Relaxed crystal structures

Sr2As (R-3m), relaxed in r2SCAN+rVV10:
{"group": "R-3m", "cell": {"a": 4.572, "c": 21.192}, "sites": [["As", "3a", 0, 0, 0], ["Sr", "6c", 0, 0, 0.2591]]}

Sr2ZnAl (R3m), relaxed in r2SCAN+rVV10:
{"group": "R3m", "cell": {"a": 4.49, "c": 24.187}, "sites": [["Sr", "3a", 0, 0, 0], ["Sr", "3a", 0, 0, 0.1783], ["Zn", "3a", 0, 0, 0.4219], ["Al", "3a", 0, 0, 0.7566]]}

Sr2ZnAl (Amm2), relaxed in r2SCAN+rVV10:
{"group": "Amm2", "cell": {"a": 4.611, "b": 5.028, "c": 11.028}, "sites": [["Sr", "2a", 0, 0, 0.138], ["Sr", "2b", 0.5, 0, 0.847], ["Zn", "2a", 0, 0, 0.4449], ["Al", "2b", 0.5, 0, 0.54]]}

Sr3Ga3Al (C2/m), relaxed in r2SCAN+rVV10:
{"group": "C2/m", "cell": {"a": 11.327, "b": 4.741, "c": 15.404, "beta": 111.15}, "sites": [["Sr", "4i", 0.0329, 0, 0.3833], ["Sr", "4i", 0.1062, 0, 0.9215], ["Sr", "4i", 0.2506, 0, 0.2305], ["Ga", "4i", 0.3661, 0, 0.4646], ["Ga", "4i", 0.4047, 0, 0.9234], ["Ga", "4i", 0.4472, 0, 0.7682], ["Al", "4i", 0.2593, 0, 0.6011]]}

Sr3Ga3Al (Imm2), relaxed in r2SCAN+rVV10:
{"group": "Imm2", "cell": {"a": 4.789, "b": 4.373, "c": 19.324}, "sites": [["Sr", "2b", 0, 0.5, 0], ["Sr", "2a", 0, 0, 0.1866], ["Sr", "2a", 0, 0, 0.8185], ["Ga", "2a", 0, 0, 0.3685], ["Ga", "2a", 0, 0, 0.6351], ["Ga", "2b", 0, 0.5, 0.4352], ["Al", "2b", 0, 0.5, 0.567]]}

Sr2CuGeSi2 (Fmmm), relaxed in r2SCAN+rVV10:
{"group": "Fmmm", "cell": {"a": 8.251, "b": 9.267, "c": 14.277}, "sites": [["Sr", "8f", 0.25, 0.25, 0.25], ["Sr", "8h", 0, 0.2441, 0], ["Cu", "8i", 0, 0, 0.3373], ["Ge", "8i", 0, 0, 0.1686], ["Si", "16n", 0.2436, 0, 0.4173]]}

Sr2CuGeSi2 (Pmm2), relaxed in r2SCAN+rVV10:
{"group": "Pmm2", "cell": {"a": 4.13, "b": 4.607, "c": 7.153}, "sites": [["Sr", "1a", 0, 0, 0], ["Sr", "1c", 0.5, 0, 0.4978], ["Ge", "1d", 0.5, 0.5, 0.1747], ["Cu", "1b", 0, 0.5, 0.336], ["Si", "1b", 0, 0.5, 0.6579], ["Si", "1d", 0.5, 0.5, 0.8372]]}

Na2Sr6Ir (Fm-3m), relaxed in r2SCAN+rVV10:
{"group": "Fm-3m", "cell": {"a": 11.874}, "sites": [["Na", "8c", 0.25, 0.25, 0.25], ["Sr", "24e", 0.2434, 0, 0], ["Ir", "4a", 0, 0, 0]]}

Sr2ZnGeSi2 (Pmm2), relaxed in r2SCAN+rVV10:
{"group": "Pmm2", "cell": {"a": 4.253, "b": 4.635, "c": 7.1}, "sites": [["Sr", "1a", 0, 0, 0], ["Sr", "1c", 0.5, 0, 0.5145], ["Ge", "1d", 0.5, 0.5, 0.178], ["Zn", "1b", 0, 0.5, 0.3406], ["Si", "1b", 0, 0.5, 0.6778], ["Si", "1d", 0.5, 0.5, 0.8371]]}
